Relaxed structures: Pnma Ca3AsN(110) on P63mc ZnO(0001)A

1 cell of Ca3AsN(110) on 8 of ZnO(0001)A, with [001] along [11-20]; the film is strained by −3.5% and −3.6% in the plane and +2.2% along its normal. The learned potential PET-MAD placed the film on the substrate, for up to three pairs of terminations. DFT then relaxed up to 6 Å on each side of the interface, with the rest of the substrate held and the rest of the film rigid, and the same atoms of each slab alone.

The interface (18 As, 54 Ca, 18 N, 72 O and 72 Zn atoms), relaxed in r2SCAN+rVV10:
234
Lattice="6.4641 0 0 0 11.1961 0 0 0 61.44" pbc="T T F"
Zn 4.852 2.805 6.705
Zn 1.62 8.403 6.705
O 4.848 1.049 7.538
O 3.323 3.683 7.542
O 6.37 3.686 7.54
O 1.616 6.647 7.538
O 0.091 9.281 7.542
O 3.138 9.284 7.54
O 1.618 0.936 7.622
O 4.85 6.534 7.622
Zn 1.617 4.669 7.943
Zn 4.849 10.267 7.943
Zn 0.112 1.801 8.314
Zn 3.119 1.805 8.312
Zn 4.846 4.797 8.317
Zn 3.344 7.399 8.314
Zn 6.351 7.403 8.312
Zn 1.614 10.395 8.317
O 1.617 4.664 10.017
O 4.849 10.262 10.017
O 3.227 1.868 10.26
O 6.459 1.868 10.259
O 4.847 4.663 10.261
O 3.227 7.466 10.259
O 6.46 7.466 10.26
O 1.615 10.261 10.261
Zn 4.846 0.889 10.807
Zn 0.038 3.752 10.809
Zn 3.193 3.752 10.81
Zn 1.614 6.487 10.807
Zn 3.27 9.35 10.809
Zn 6.425 9.35 10.81
Zn 1.614 0.933 10.852
Zn 4.846 6.531 10.852
O 1.616 0.933 12.794
O 4.848 0.933 12.794
O 0 3.732 12.794
O 3.232 3.732 12.794
O 1.616 6.531 12.794
O 4.848 6.531 12.794
O 0 9.33 12.794
O 3.232 9.33 12.794
Zn 0 1.866 13.419
Zn 3.232 1.866 13.419
Zn 1.616 4.665 13.419
Zn 4.848 4.665 13.419
Zn 0 7.464 13.419
Zn 3.232 7.464 13.419
Zn 1.616 10.263 13.419
Zn 4.848 10.263 13.419
O 0 1.866 15.395
O 3.232 1.866 15.395
O 1.616 4.665 15.395
O 4.848 4.665 15.395
O 0 7.464 15.395
O 3.232 7.464 15.395
O 1.616 10.263 15.395
O 4.848 10.263 15.395
Zn 1.616 0.933 16.02
Zn 4.848 0.933 16.02
Zn 0 3.732 16.02
Zn 3.232 3.732 16.02
Zn 1.616 6.531 16.02
Zn 4.848 6.531 16.02
Zn 0 9.33 16.02
Zn 3.232 9.33 16.02
O 1.616 0.933 17.996
O 4.848 0.933 17.996
O 0 3.732 17.996
O 3.232 3.732 17.996
O 1.616 6.531 17.996
O 4.848 6.531 17.996
O 0 9.33 17.996
O 3.232 9.33 17.996
Zn 0 1.866 18.621
Zn 3.232 1.866 18.621
Zn 1.616 4.665 18.621
Zn 4.848 4.665 18.621
Zn 0 7.464 18.621
Zn 3.232 7.464 18.621
Zn 1.616 10.263 18.621
Zn 4.848 10.263 18.621
O 0 1.866 20.597
O 3.232 1.866 20.597
O 1.616 4.665 20.597
O 4.848 4.665 20.597
O 0 7.464 20.597
O 3.232 7.464 20.597
O 1.616 10.263 20.597
O 4.848 10.263 20.597
Zn 1.616 0.933 21.222
Zn 4.848 0.933 21.222
Zn 0 3.732 21.222
Zn 3.232 3.732 21.222
Zn 1.616 6.531 21.222
Zn 4.848 6.531 21.222
Zn 0 9.33 21.222
Zn 3.232 9.33 21.222
O 1.616 0.933 23.198
O 4.848 0.933 23.198
O 0 3.732 23.198
O 3.232 3.732 23.198
O 1.616 6.531 23.198
O 4.848 6.531 23.198
O 0 9.33 23.198
O 3.232 9.33 23.198
Zn 0 1.866 23.823
Zn 3.232 1.866 23.823
Zn 1.616 4.665 23.823
Zn 4.848 4.665 23.823
Zn 0 7.464 23.823
Zn 3.232 7.464 23.823
Zn 1.616 10.263 23.823
Zn 4.848 10.263 23.823
O 3.337 7.503 25.747
O 3.208 1.91 25.817
O 6.395 1.871 25.84
O 1.663 4.458 25.753
O 4.789 4.626 25.821
O 1.57 10.312 25.765
O 4.843 10.306 25.788
O 0.09 7.518 25.852
Zn 1.788 6.355 26.026
Zn 1.612 0.977 26.421
Zn 4.892 6.473 26.358
Zn 3.197 9.4 26.351
Zn 4.75 0.949 26.484
Zn 6.442 3.777 26.481
Zn 6.439 9.537 26.538
Zn 3.252 3.681 26.763
O 1.84 6.226 27.94
Zn 0.436 7.458 27.989
O 3.11 9.33 28.241
O 5.087 6.607 28.331
O 1.486 0.907 28.377
O 4.711 0.949 28.488
O 6.396 3.747 28.454
Zn 6.342 1.881 28.577
Zn 3.283 7.397 28.59
O 0.024 9.264 28.577
O 3.359 3.574 28.765
Zn 3.038 1.645 29.444
Zn 1.675 10.24 29.354
Zn 4.912 4.665 29.496
Ca 1.58 4.719 29.646
Ca 4.56 10.262 29.584
Ca 5.745 7.513 30.379
As 2.339 7.41 30.709
N 2.644 0.071 30.876
N 5.739 5.368 31.157
Ca 0.804 0.879 32.173
As 2.463 3.517 32.742
Ca 5.463 3.631 32.65
Ca 0.887 6.111 32.744
Ca 4.013 6.323 32.674
Ca 2.349 9.235 32.668
Ca 3.896 0.763 32.799
As 5.635 9.277 32.796
N 5.74 1.67 33.83
N 2.437 7.299 34.091
Ca 1.056 2.601 35.111
As 5.693 5.36 35.343
Ca 5.893 10.978 35.274
Ca 0.693 8.034 35.37
Ca 3.948 8.402 35.415
Ca 2.642 5.435 35.472
As 2.505 11.073 35.456
Ca 4.286 2.594 35.671
N 2.45 3.544 36.774
N 5.681 9.142 36.774
Ca 0.615 4.491 37.882
Ca 2.246 1.657 38.144
As 2.43 7.229 38.08
Ca 0.991 9.871 38.117
Ca 5.476 7.288 38.196
Ca 4.221 10.272 38.221
As 5.662 1.716 38.259
Ca 3.845 4.46 38.46
N 5.681 5.4 39.57
N 2.449 10.999 39.569
Ca 1.053 6.352 40.674
Ca 0.676 0.526 40.916
Ca 5.888 3.511 40.935
As 5.705 9.081 40.877
Ca 3.909 0.936 41.014
Ca 2.657 9.143 40.987
As 2.475 3.577 41.052
Ca 4.286 6.308 41.261
N 5.681 1.66 42.364
N 2.45 7.258 42.364
Ca 0.615 8.205 43.472
Ca 0.991 2.389 43.707
Ca 2.246 5.371 43.734
As 2.43 10.943 43.67
Ca 4.221 2.79 43.811
As 5.662 5.43 43.849
Ca 5.476 11.002 43.786
Ca 3.845 8.174 44.05
N 2.449 3.517 45.159
N 5.681 9.114 45.16
Ca 1.053 10.066 46.264
As 5.705 1.599 46.467
Ca 0.676 4.24 46.506
Ca 5.888 7.225 46.525
Ca 2.657 1.66 46.578
Ca 3.909 4.65 46.604
As 2.475 7.291 46.642
Ca 4.286 10.022 46.851
N 5.681 5.374 47.954
N 2.45 10.972 47.954
Ca 0.615 0.723 49.062
As 2.43 3.461 49.26
Ca 0.991 6.103 49.297
Ca 2.268 9.106 49.344
As 5.679 9.101 49.342
Ca 4.215 6.53 49.363
Ca 5.46 3.556 49.502
Ca 3.811 0.78 49.599
N 2.493 7.219 50.714
N 5.625 1.602 50.811
Ca 1.107 2.519 51.825
Ca 5.813 10.753 51.859
As 2.356 10.958 51.935
Ca 0.652 7.786 52.013
As 5.809 5.181 52.149
Ca 2.822 5.321 52.131
Ca 3.791 8.446 52.271
Ca 4.275 2.406 52.719
N 2.461 3.425 53.356
N 5.798 9.052 53.495
Ca 1.186 9.842 54.471
As 2.301 7.188 54.668
Ca 5.367 7.262 54.73
Ca 1.327 4.454 54.763

The strained slab of Pnma Ca3AsN(110) alone (18 As, 54 Ca and 18 N atoms), relaxed in r2SCAN+rVV10:
90
Lattice="6.4641 0 0 0 11.1961 0 0 0 38.4" pbc="T T F"
Ca 6.003 7.237 6.818
As 2.613 7.317 6.85
Ca 3.678 10.015 6.835
Ca 3.693 4.664 7.09
N 5.563 5.442 8.047
N 2.492 11.085 8.183
Ca 0.657 0.924 8.819
Ca 1.126 6.054 9.275
Ca 2.087 9.181 9.401
As 5.582 9.322 9.363
As 2.564 3.544 9.6
Ca 4.269 6.719 9.554
Ca 5.566 3.749 9.697
Ca 3.817 0.764 9.774
N 5.768 1.694 10.713
N 2.419 7.304 10.813
Ca 1.114 2.534 11.958
Ca 5.947 10.955 12.071
Ca 2.653 5.407 12.211
As 5.709 5.393 12.182
Ca 0.665 7.954 12.175
Ca 3.861 8.441 12.307
As 2.526 11.059 12.381
Ca 4.314 2.594 12.486
N 2.478 3.544 13.59
N 5.709 9.142 13.589
Ca 0.642 4.491 14.698
As 2.457 7.229 14.896
Ca 1.018 9.871 14.932
Ca 2.273 1.657 14.959
Ca 5.504 7.288 15.012
Ca 4.249 10.272 15.037
As 5.689 1.716 15.074
Ca 3.873 4.46 15.276
N 5.709 5.4 16.385
N 2.477 10.999 16.385
Ca 1.081 6.352 17.49
Ca 0.704 0.526 17.731
As 5.732 9.081 17.692
Ca 3.937 0.936 17.83
Ca 5.916 3.511 17.751
Ca 2.684 9.143 17.803
As 2.503 3.577 17.867
Ca 4.314 6.308 18.076
N 5.709 1.66 19.179
N 2.478 7.258 19.18
Ca 0.642 8.205 20.288
Ca 1.018 2.389 20.523
Ca 2.273 5.371 20.549
As 2.457 10.943 20.486
Ca 4.249 2.79 20.627
Ca 5.504 11.002 20.602
As 5.689 5.43 20.664
Ca 3.873 8.174 20.866
N 2.477 3.517 21.975
N 5.709 9.114 21.975
Ca 1.081 10.066 23.08
As 5.732 1.599 23.282
Ca 0.704 4.24 23.321
Ca 5.916 7.225 23.341
Ca 2.684 1.66 23.393
Ca 3.937 4.65 23.42
As 2.503 7.291 23.457
Ca 4.314 10.022 23.666
N 5.709 5.374 24.769
N 2.478 10.972 24.77
Ca 0.642 0.723 25.878
As 2.457 3.461 26.076
Ca 1.018 6.103 26.113
Ca 4.242 6.53 26.179
Ca 2.296 9.106 26.159
As 5.707 9.101 26.157
Ca 5.488 3.556 26.317
Ca 3.839 0.78 26.415
N 2.521 7.219 27.529
N 5.653 1.602 27.627
Ca 1.135 2.519 28.641
Ca 5.84 10.753 28.675
Ca 0.68 7.786 28.828
As 2.384 10.958 28.751
Ca 2.849 5.321 28.947
As 5.837 5.181 28.965
Ca 3.818 8.446 29.086
Ca 4.303 2.406 29.535
N 2.489 3.425 30.172
N 5.826 9.052 30.311
Ca 1.214 9.842 31.286
As 2.329 7.188 31.484
Ca 5.395 7.262 31.545
Ca 1.355 4.454 31.578

The interface (18 As, 54 Ca, 18 N, 72 O and 72 Zn atoms), relaxed in r2SCAN+rVV10:
234
Lattice="6.4641 0 0 0 11.1961 0 0 0 64" pbc="T T F"
Zn 4.852 2.805 7.776
Zn 1.62 8.403 7.776
O 4.848 1.049 8.609
O 3.323 3.683 8.613
O 6.37 3.686 8.611
O 1.616 6.647 8.609
O 0.091 9.281 8.613
O 3.138 9.284 8.611
O 1.618 0.936 8.692
O 4.85 6.534 8.692
Zn 1.617 4.669 9.014
Zn 4.849 10.267 9.014
Zn 0.112 1.801 9.385
Zn 3.119 1.805 9.383
Zn 4.846 4.797 9.388
Zn 3.344 7.399 9.385
Zn 6.351 7.403 9.383
Zn 1.614 10.395 9.388
O 1.617 4.664 11.088
O 4.849 10.262 11.088
O 3.227 1.868 11.331
O 6.459 1.868 11.33
O 4.847 4.663 11.331
O 3.227 7.466 11.33
O 6.46 7.466 11.331
O 1.615 10.261 11.331
Zn 1.614 0.933 11.923
Zn 4.846 0.889 11.878
Zn 0.038 3.752 11.88
Zn 3.193 3.752 11.881
Zn 1.614 6.487 11.878
Zn 4.846 6.531 11.923
Zn 3.27 9.35 11.88
Zn 6.425 9.35 11.881
O 1.616 0.933 13.865
O 4.848 0.933 13.865
O 0 3.732 13.865
O 3.232 3.732 13.865
O 1.616 6.531 13.865
O 4.848 6.531 13.865
O 0 9.33 13.865
O 3.232 9.33 13.865
Zn 0 1.866 14.49
Zn 3.232 1.866 14.49
Zn 1.616 4.665 14.49
Zn 4.848 4.665 14.49
Zn 0 7.464 14.49
Zn 3.232 7.464 14.49
Zn 1.616 10.263 14.49
Zn 4.848 10.263 14.49
O 0 1.866 16.466
O 3.232 1.866 16.466
O 1.616 4.665 16.466
O 4.848 4.665 16.466
O 0 7.464 16.466
O 3.232 7.464 16.466
O 1.616 10.263 16.466
O 4.848 10.263 16.466
Zn 1.616 0.933 17.091
Zn 4.848 0.933 17.091
Zn 0 3.732 17.091
Zn 3.232 3.732 17.091
Zn 1.616 6.531 17.091
Zn 4.848 6.531 17.091
Zn 0 9.33 17.091
Zn 3.232 9.33 17.091
O 1.616 0.933 19.067
O 4.848 0.933 19.067
O 0 3.732 19.067
O 3.232 3.732 19.067
O 1.616 6.531 19.067
O 4.848 6.531 19.067
O 0 9.33 19.067
O 3.232 9.33 19.067
Zn 0 1.866 19.692
Zn 3.232 1.866 19.692
Zn 1.616 4.665 19.692
Zn 4.848 4.665 19.692
Zn 0 7.464 19.692
Zn 3.232 7.464 19.692
Zn 1.616 10.263 19.692
Zn 4.848 10.263 19.692
O 0 1.866 21.668
O 3.232 1.866 21.668
O 1.616 4.665 21.668
O 4.848 4.665 21.668
O 0 7.464 21.668
O 3.232 7.464 21.668
O 1.616 10.263 21.668
O 4.848 10.263 21.668
Zn 1.616 0.933 22.293
Zn 4.848 0.933 22.293
Zn 0 3.732 22.293
Zn 3.232 3.732 22.293
Zn 1.616 6.531 22.293
Zn 4.848 6.531 22.293
Zn 0 9.33 22.293
Zn 3.232 9.33 22.293
O 1.616 0.933 24.269
O 4.848 0.933 24.269
O 0 3.732 24.269
O 3.232 3.732 24.269
O 1.616 6.531 24.269
O 4.848 6.531 24.269
O 0 9.33 24.269
O 3.232 9.33 24.269
Zn 0 1.866 24.894
Zn 3.232 1.866 24.894
Zn 1.616 4.665 24.894
Zn 4.848 4.665 24.894
Zn 0 7.464 24.894
Zn 3.232 7.464 24.894
Zn 1.616 10.263 24.894
Zn 4.848 10.263 24.894
O 1.665 4.458 26.825
O 3.338 7.503 26.818
O 1.571 10.313 26.837
O 3.209 1.91 26.889
O 6.396 1.871 26.911
O 4.79 4.626 26.892
O 0.091 7.518 26.922
O 4.844 10.306 26.859
Zn 1.791 6.354 27.098
Zn 4.894 6.473 27.428
Zn 3.198 9.4 27.422
Zn 1.614 0.977 27.492
Zn 4.751 0.949 27.556
Zn 6.444 3.776 27.552
Zn 6.44 9.539 27.609
Zn 3.254 3.681 27.835
O 1.842 6.228 29.013
Zn 0.436 7.459 29.055
O 3.111 9.331 29.312
O 1.489 0.908 29.449
O 5.09 6.607 29.401
O 6.4 3.747 29.525
O 4.714 0.947 29.559
Zn 6.344 1.881 29.649
O 0.027 9.264 29.649
Zn 3.287 7.398 29.661
O 3.364 3.575 29.836
Zn 1.678 10.242 30.424
Zn 3.042 1.645 30.515
Zn 4.918 4.667 30.567
Ca 1.585 4.72 30.717
Ca 4.562 10.26 30.657
Ca 5.757 7.513 31.45
As 2.352 7.408 31.784
N 2.648 0.071 31.948
N 5.75 5.368 32.228
Ca 0.811 0.884 33.245
Ca 5.463 3.633 33.721
Ca 2.35 9.236 33.739
As 2.472 3.516 33.815
Ca 0.901 6.103 33.813
Ca 4.029 6.335 33.754
Ca 3.902 0.762 33.871
As 5.64 9.278 33.867
N 5.745 1.671 34.902
N 2.442 7.301 35.164
Ca 1.06 2.604 36.183
Ca 5.9 10.98 36.346
As 5.7 5.359 36.414
Ca 0.692 8.032 36.438
Ca 2.649 5.437 36.546
Ca 3.946 8.409 36.493
As 2.51 11.077 36.528
Ca 4.292 2.596 36.744
N 2.455 3.545 37.847
N 5.686 9.143 37.847
Ca 0.62 4.493 38.955
Ca 2.251 1.658 39.217
As 2.435 7.23 39.153
Ca 0.996 9.872 39.19
As 5.667 1.717 39.332
Ca 5.482 7.29 39.269
Ca 4.226 10.273 39.294
Ca 3.85 4.462 39.533
N 5.686 5.402 40.643
N 2.454 11.001 40.642
Ca 1.058 6.353 41.747
As 5.71 9.082 41.95
Ca 0.682 0.528 41.989
Ca 5.893 3.513 42.008
Ca 3.914 0.937 42.087
As 2.48 3.579 42.125
Ca 2.662 9.144 42.06
Ca 4.292 6.31 42.334
N 5.686 1.661 43.437
N 2.455 7.259 43.437
Ca 0.62 8.207 44.545
As 2.435 10.944 44.743
Ca 0.996 2.39 44.78
Ca 2.251 5.372 44.807
Ca 4.226 2.791 44.884
As 5.667 5.431 44.922
Ca 5.482 11.004 44.859
Ca 3.85 8.176 45.123
N 2.454 3.518 46.232
N 5.686 9.116 46.233
Ca 1.058 10.067 47.337
As 5.71 1.6 47.539
Ca 0.682 4.242 47.579
Ca 5.893 7.227 47.598
Ca 2.662 1.662 47.65
Ca 3.914 4.651 47.677
As 2.48 7.293 47.715
Ca 4.292 10.024 47.924
N 5.686 5.375 49.026
N 2.455 10.973 49.027
Ca 0.62 0.724 50.135
As 2.435 3.462 50.333
Ca 0.996 6.104 50.37
Ca 4.17 6.451 50.366
Ca 2.228 9.096 50.382
As 5.671 9.155 50.411
Ca 5.553 3.565 50.586
Ca 3.887 0.743 50.721
N 2.445 7.205 51.741
N 5.736 1.649 51.983
Ca 4.154 8.172 52.893
Ca 1.383 2.332 52.955
As 5.78 5.469 53.003
As 2.457 10.777 52.996
Ca 2.565 5.337 53.202
Ca 5.865 10.825 53.154
Ca 0.928 8.103 53.308
Ca 4.64 2.828 53.779
N 2.635 3.403 54.476
N 5.41 9.04 54.623
Ca 3.518 9.791 55.554
Ca 5.57 7.091 55.674
As 2.424 7.1 55.779
Ca 2.042 4.312 56.254

The strained slab of Pnma Ca3AsN(110) alone (18 As, 54 Ca and 18 N atoms), relaxed in r2SCAN+rVV10:
90
Lattice="6.4641 0 0 0 11.1961 0 0 0 40.32" pbc="T T F"
Ca 2.923 10.182 7.338
As 2.507 7.407 7.754
Ca 5.843 7.427 7.899
Ca 1.423 4.72 8.044
N 5.99 5.467 8.965
N 2.338 11.107 9.11
Ca 0.335 0.501 9.846
Ca 3.977 6.369 10.225
Ca 2.391 9.165 10.387
Ca 5.555 3.69 10.473
As 2.468 3.712 10.579
As 5.64 9.05 10.555
Ca 3.572 0.96 10.678
Ca 0.75 6.361 10.707
N 5.665 1.662 11.607
N 2.505 7.296 11.804
Ca 1.06 2.557 12.895
Ca 5.834 10.951 13.039
Ca 4.089 8.296 13.145
Ca 2.687 5.402 13.196
As 5.73 5.387 13.164
Ca 0.884 8.112 13.281
As 2.514 11.019 13.315
Ca 4.322 2.596 13.46
N 2.485 3.546 14.563
N 5.716 9.144 14.563
Ca 0.65 4.493 15.671
Ca 2.281 1.659 15.933
As 2.465 7.231 15.87
Ca 1.026 9.873 15.906
As 5.697 1.718 16.048
Ca 5.511 7.29 15.985
Ca 4.256 10.274 16.011
Ca 3.88 4.462 16.25
N 5.716 5.402 17.359
N 2.484 11.001 17.358
Ca 1.088 6.354 18.463
Ca 0.711 0.528 18.705
Ca 5.923 3.513 18.724
As 5.739 9.083 18.666
Ca 3.944 0.938 18.804
As 2.51 3.579 18.841
Ca 2.692 9.144 18.777
Ca 4.322 6.31 19.05
N 5.716 1.662 20.153
N 2.485 7.26 20.153
Ca 0.65 8.207 21.261
Ca 1.026 2.39 21.496
Ca 2.281 5.373 21.523
As 2.465 10.944 21.459
Ca 4.256 2.792 21.601
As 5.697 5.432 21.638
Ca 5.511 11.004 21.575
Ca 3.88 8.176 21.839
N 2.484 3.519 22.948
N 5.716 9.116 22.949
Ca 1.088 10.068 24.053
As 5.739 1.6 24.256
Ca 0.711 4.242 24.295
Ca 5.923 7.227 24.314
Ca 2.692 1.662 24.367
Ca 3.944 4.652 24.394
As 2.51 7.293 24.431
Ca 4.322 10.024 24.64
N 5.716 5.376 25.743
N 2.485 10.974 25.743
Ca 0.65 0.725 26.851
As 2.465 3.462 27.049
Ca 1.026 6.104 27.086
Ca 4.2 6.451 27.082
Ca 2.258 9.096 27.098
As 5.701 9.155 27.128
Ca 5.582 3.566 27.302
Ca 3.917 0.744 27.437
N 2.475 7.206 28.457
N 5.766 1.65 28.699
Ca 4.183 8.172 29.609
Ca 1.412 2.333 29.672
As 5.809 5.47 29.719
As 2.487 10.777 29.713
Ca 2.595 5.337 29.918
Ca 5.895 10.826 29.87
Ca 0.957 8.104 30.025
Ca 4.67 2.829 30.495
N 2.665 3.403 31.192
N 5.44 9.041 31.339
Ca 3.548 9.792 32.27
Ca 5.6 7.092 32.39
As 2.454 7.101 32.495
Ca 2.072 4.313 32.97

The interface (18 As, 54 Ca, 18 N, 72 O and 72 Zn atoms), relaxed in r2SCAN+rVV10:
234
Lattice="6.4641 0 0 0 11.1961 0 0 0 64" pbc="T T F"
O 1.612 0.902 7.675
O 6.432 3.749 7.681
O 3.259 3.75 7.679
O 4.845 6.5 7.675
O 0.027 9.348 7.679
O 3.2 9.347 7.681
Zn 1.613 4.393 8.247
Zn 4.846 4.667 8.184
Zn 4.845 9.991 8.247
Zn 1.614 10.265 8.184
Zn 0.236 2.005 8.257
Zn 2.99 2.005 8.254
Zn 3.468 7.602 8.257
Zn 6.222 7.603 8.254
O 3.242 1.861 10.193
O 6.452 1.861 10.197
O 1.615 4.678 10.19
O 4.847 4.666 10.233
O 0.01 7.459 10.193
O 3.22 7.459 10.197
O 1.615 10.264 10.233
O 4.848 10.276 10.19
Zn 1.615 0.912 10.832
Zn 4.846 0.931 10.836
Zn 3.249 3.742 10.831
Zn 6.445 3.743 10.832
Zn 1.614 6.529 10.836
Zn 4.847 6.51 10.832
Zn 0.017 9.341 10.831
Zn 3.213 9.341 10.832
O 1.616 0.933 12.802
O 4.848 0.933 12.802
O 0 3.732 12.802
O 3.232 3.732 12.802
O 1.616 6.531 12.802
O 4.848 6.531 12.802
O 0 9.33 12.802
O 3.232 9.33 12.802
Zn 0 1.866 13.428
Zn 3.232 1.866 13.428
Zn 1.616 4.665 13.428
Zn 4.848 4.665 13.428
Zn 0 7.464 13.428
Zn 3.232 7.464 13.428
Zn 1.616 10.263 13.428
Zn 4.848 10.263 13.428
O 0 1.866 15.403
O 3.232 1.866 15.403
O 1.616 4.665 15.403
O 4.848 4.665 15.403
O 0 7.464 15.403
O 3.232 7.464 15.403
O 1.616 10.263 15.403
O 4.848 10.263 15.403
Zn 1.616 0.933 16.029
Zn 4.848 0.933 16.029
Zn 0 3.732 16.029
Zn 3.232 3.732 16.029
Zn 1.616 6.531 16.029
Zn 4.848 6.531 16.029
Zn 0 9.33 16.029
Zn 3.232 9.33 16.029
O 1.616 0.933 18.004
O 4.848 0.933 18.004
O 0 3.732 18.004
O 3.232 3.732 18.004
O 1.616 6.531 18.004
O 4.848 6.531 18.004
O 0 9.33 18.004
O 3.232 9.33 18.004
Zn 0 1.866 18.63
Zn 3.232 1.866 18.63
Zn 1.616 4.665 18.63
Zn 4.848 4.665 18.63
Zn 0 7.464 18.63
Zn 3.232 7.464 18.63
Zn 1.616 10.263 18.63
Zn 4.848 10.263 18.63
O 0 1.866 20.605
O 3.232 1.866 20.605
O 1.616 4.665 20.605
O 4.848 4.665 20.605
O 0 7.464 20.605
O 3.232 7.464 20.605
O 1.616 10.263 20.605
O 4.848 10.263 20.605
Zn 1.616 0.933 21.23
Zn 4.848 0.933 21.23
Zn 0 3.732 21.23
Zn 3.232 3.732 21.23
Zn 1.616 6.531 21.23
Zn 4.848 6.531 21.23
Zn 0 9.33 21.23
Zn 3.232 9.33 21.23
O 1.616 0.933 23.206
O 4.848 0.933 23.206
O 0 3.732 23.206
O 3.232 3.732 23.206
O 1.616 6.531 23.206
O 4.848 6.531 23.206
O 0 9.33 23.206
O 3.232 9.33 23.206
Zn 0 1.866 23.831
Zn 3.232 1.866 23.831
Zn 1.616 4.665 23.831
Zn 4.848 4.665 23.831
Zn 0 7.464 23.831
Zn 3.232 7.464 23.831
Zn 1.616 10.263 23.831
Zn 4.848 10.263 23.831
O 3.254 1.833 25.808
O 6.451 1.814 25.819
O 1.627 4.683 25.798
O 4.838 4.689 25.803
O 1.694 10.238 25.784
O 4.779 10.309 25.828
O 0.03 7.445 25.899
O 3.184 7.537 25.858
Zn 6.461 9.444 26.223
Zn 0.012 3.699 26.288
Zn 3.219 3.686 26.331
Zn 4.779 6.567 26.304
Zn 1.633 0.893 26.4
Zn 1.685 6.483 26.5
Zn 4.838 0.942 26.579
Zn 3.242 9.376 26.648
O 6.423 3.774 28.246
O 6.456 9.409 28.168
O 1.642 0.809 28.343
O 3.276 3.761 28.292
Zn 6.461 7.548 28.32
O 4.796 6.607 28.379
O 4.85 1.052 28.612
Zn 4.85 4.723 28.571
O 1.561 6.438 28.649
O 3.275 9.404 28.689
Zn 0.137 1.942 28.981
Zn 3.11 1.93 29.097
Zn 1.612 4.457 29.071
Zn 1.49 10.242 29.191
Zn 5.032 10.335 29.244
Zn 3.29 7.478 29.3
O 1.596 2.816 30.182
Ca 0.886 7.037 31.161
O 3.113 7.325 31.186
As 0.062 10.005 31.277
Ca 3.27 9.591 31.793
Ca 1.31 1.509 31.891
N 3.172 0.596 32.847
Ca 4.153 6.179 32.935
N 6.363 6.345 32.955
Ca 5.147 11.115 33.95
Ca 3.489 2.611 34.202
Ca 0.041 8.129 34.343
Ca 1.062 5.123 34.447
As 0.183 2.414 34.463
As 3.297 8.468 34.538
Ca 1.927 11.017 34.602
N 3.221 4.55 35.417
N 0.054 10.107 35.615
Ca 5.119 3.729 36.697
Ca 3.465 6.498 36.706
Ca 0.151 0.836 37.009
As 3.317 0.9 37.046
Ca 4.742 9.453 36.952
Ca 1.506 9.04 37.125
As 0.131 6.379 37.175
Ca 1.906 3.639 37.27
N 0.07 2.69 38.373
N 3.301 8.288 38.373
Ca 4.698 1.743 39.481
Ca 6.329 4.577 39.743
Ca 5.074 7.559 39.716
As 0.049 10.201 39.68
Ca 1.841 7.158 39.821
Ca 3.096 10.142 39.795
As 3.281 4.518 39.858
Ca 1.464 1.773 40.059
N 3.3 0.833 41.169
N 0.068 6.431 41.168
Ca 5.137 11.078 42.273
Ca 3.507 2.722 42.534
Ca 4.76 5.707 42.515
As 3.324 8.349 42.476
Ca 1.529 5.298 42.614
Ca 0.276 8.287 42.587
As 0.094 2.656 42.651
Ca 1.906 11.122 42.86
N 3.301 4.574 43.963
N 0.07 10.172 43.963
Ca 4.698 9.225 45.071
Ca 6.329 0.863 45.333
Ca 5.074 3.845 45.306
As 0.049 6.487 45.27
As 3.281 0.804 45.448
Ca 1.841 3.444 45.41
Ca 3.096 6.428 45.385
Ca 1.464 9.256 45.65
N 0.068 2.717 46.758
N 3.3 8.316 46.759
Ca 5.137 7.364 47.863
Ca 4.76 1.993 48.105
As 3.324 4.635 48.066
Ca 3.507 10.205 48.124
Ca 1.529 1.584 48.204
Ca 0.276 4.574 48.177
As 0.094 10.139 48.241
Ca 1.906 7.408 48.45
N 3.301 0.86 49.553
N 0.07 6.458 49.553
Ca 4.698 5.511 50.661
Ca 5.074 0.131 50.896
As 0.049 2.773 50.86
As 3.299 8.328 50.941
Ca 6.352 8.324 50.943
Ca 1.834 10.9 50.963
Ca 3.08 2.678 51.101
Ca 1.431 5.454 51.198
N 0.113 10.21 52.313
N 3.245 4.632 52.41
Ca 5.191 3.714 53.424
As 6.44 6.472 53.535
Ca 3.432 6.677 53.458
Ca 4.736 9.644 53.612
Ca 0.441 0.913 53.73
As 3.429 1.053 53.749
Ca 1.41 8.984 53.87
Ca 1.895 3.827 54.319
N 0.081 2.808 54.956
N 3.417 8.378 55.094
Ca 5.27 7.588 56.07
Ca 2.987 10.168 56.329
As 6.385 10.242 56.267
Ca 5.411 1.78 56.362
